Relaxed point defects in TaW4 (I4/mmm)

Each is one defect in a periodic cell, named by the atoms that it adds and removes. Nearby atoms may have rearranged, and its site needn't be the most stable one. Unless it was free, the lattice is the bulk crystal's, which may come from another functional.

Cu in place of one Ta atom (CuTa9W40), relaxed in r2SCAN:
50
Lattice="1.5937 -4.781 8.0056 -1.5937 4.781 8.0056 -9.5619 -3.1873 0" pbc="T T T"
Cu 0 0 0
W -4.781 -1.594 1.646
W -7.979 -1.608 1.652
W -1.583 -1.58 1.652
W -6.386 -3.186 3.195
W -3.195 -3.19 3.2
W -6.367 0.002 3.2
W -3.176 -0.001 3.195
W 0 0 3.175
W -7.962 -4.789 4.809
W -4.774 -4.779 4.805
W -7.967 -1.597 4.804
W -4.781 -1.594 4.803
W -1.595 -1.59 4.804
W -4.788 1.591 4.805
W -1.6 1.602 4.809
W 0 0 6.346
W -6.378 -3.195 6.358
W -3.181 -3.191 6.356
W 0.013 -3.198 6.359
W -9.575 0.011 6.359
W -6.381 0.004 6.356
W -3.183 0.008 6.358
Ta -7.967 -4.815 8.006
Ta -4.779 -4.787 8.006
Ta -1.555 -4.786 8.006
Ta -7.978 -1.594 8.006
Ta -4.781 -1.594 8.006
Ta -1.583 -1.594 8.006
Ta -8.007 1.599 8.006
Ta -4.783 1.6 8.006
Ta -1.595 1.628 8.006
W -6.378 -3.195 9.654
W -3.181 -3.191 9.655
W 0.013 -3.198 9.653
W -9.575 0.011 9.653
W -6.381 0.004 9.655
W -3.183 0.008 9.654
W 0 0 9.665
W -7.962 -4.789 11.202
W -7.967 -1.597 11.207
W -4.781 -1.594 11.208
W -1.595 -1.59 11.207
W -1.6 1.602 11.202
W -6.386 -3.186 12.816
W -3.176 -0.001 12.816
W 0 0 12.836
W -7.979 -1.608 14.359
W -4.781 -1.594 14.365
W -1.583 -1.58 14.359

Cu in place of one W atom (CuTa10W39), relaxed in r2SCAN:
50
Lattice="1.5937 -4.781 8.0056 -1.5937 4.781 8.0056 -9.5619 -3.1873 0" pbc="T T T"
Ta -9.557 -3.185 0.016
W -7.964 -1.595 1.66
W -4.776 -1.591 1.656
W -1.588 -1.586 1.66
W -9.557 -3.184 3.244
W -6.373 -3.185 3.2
W -3.178 0.004 3.2
W -7.959 -4.781 4.813
W -4.772 -4.777 4.813
W -7.961 -1.591 4.812
W -4.776 -1.591 4.811
W -1.591 -1.591 4.812
W -4.78 1.595 4.813
W -1.593 1.599 4.813
Cu -9.557 -3.185 6.301
W -6.393 -3.182 6.348
W 0.004 -3.163 6.349
W -9.556 -0.018 6.349
W -3.159 0.001 6.348
W -3.187 -3.182 6.359
W -6.365 0 6.359
Ta -7.984 -4.76 7.992
Ta -4.781 -4.776 8.008
Ta -1.588 -4.771 8.007
Ta -7.983 -1.613 7.995
Ta -4.776 -1.591 8.007
Ta -1.569 -1.568 7.995
Ta -7.964 1.589 8.007
Ta -4.771 1.595 8.008
Ta -1.568 1.578 7.992
W -9.557 -3.185 9.678
W -6.378 -3.187 9.654
W -3.184 -3.184 9.66
W 0.004 -3.177 9.657
W -9.556 -0.005 9.657
W -6.368 0.003 9.661
W -3.174 0.005 9.654
W -7.958 -4.783 11.207
W -4.773 -4.775 11.203
W -7.96 -1.592 11.206
W -4.776 -1.591 11.204
W -1.592 -1.59 11.206
W -4.779 1.593 11.203
W -1.594 1.601 11.207
W -9.557 -3.184 12.823
W -6.372 -3.183 12.819
W -3.18 0.002 12.819
W -7.969 -1.595 14.367
W -4.776 -1.591 14.363
W -1.583 -1.587 14.367
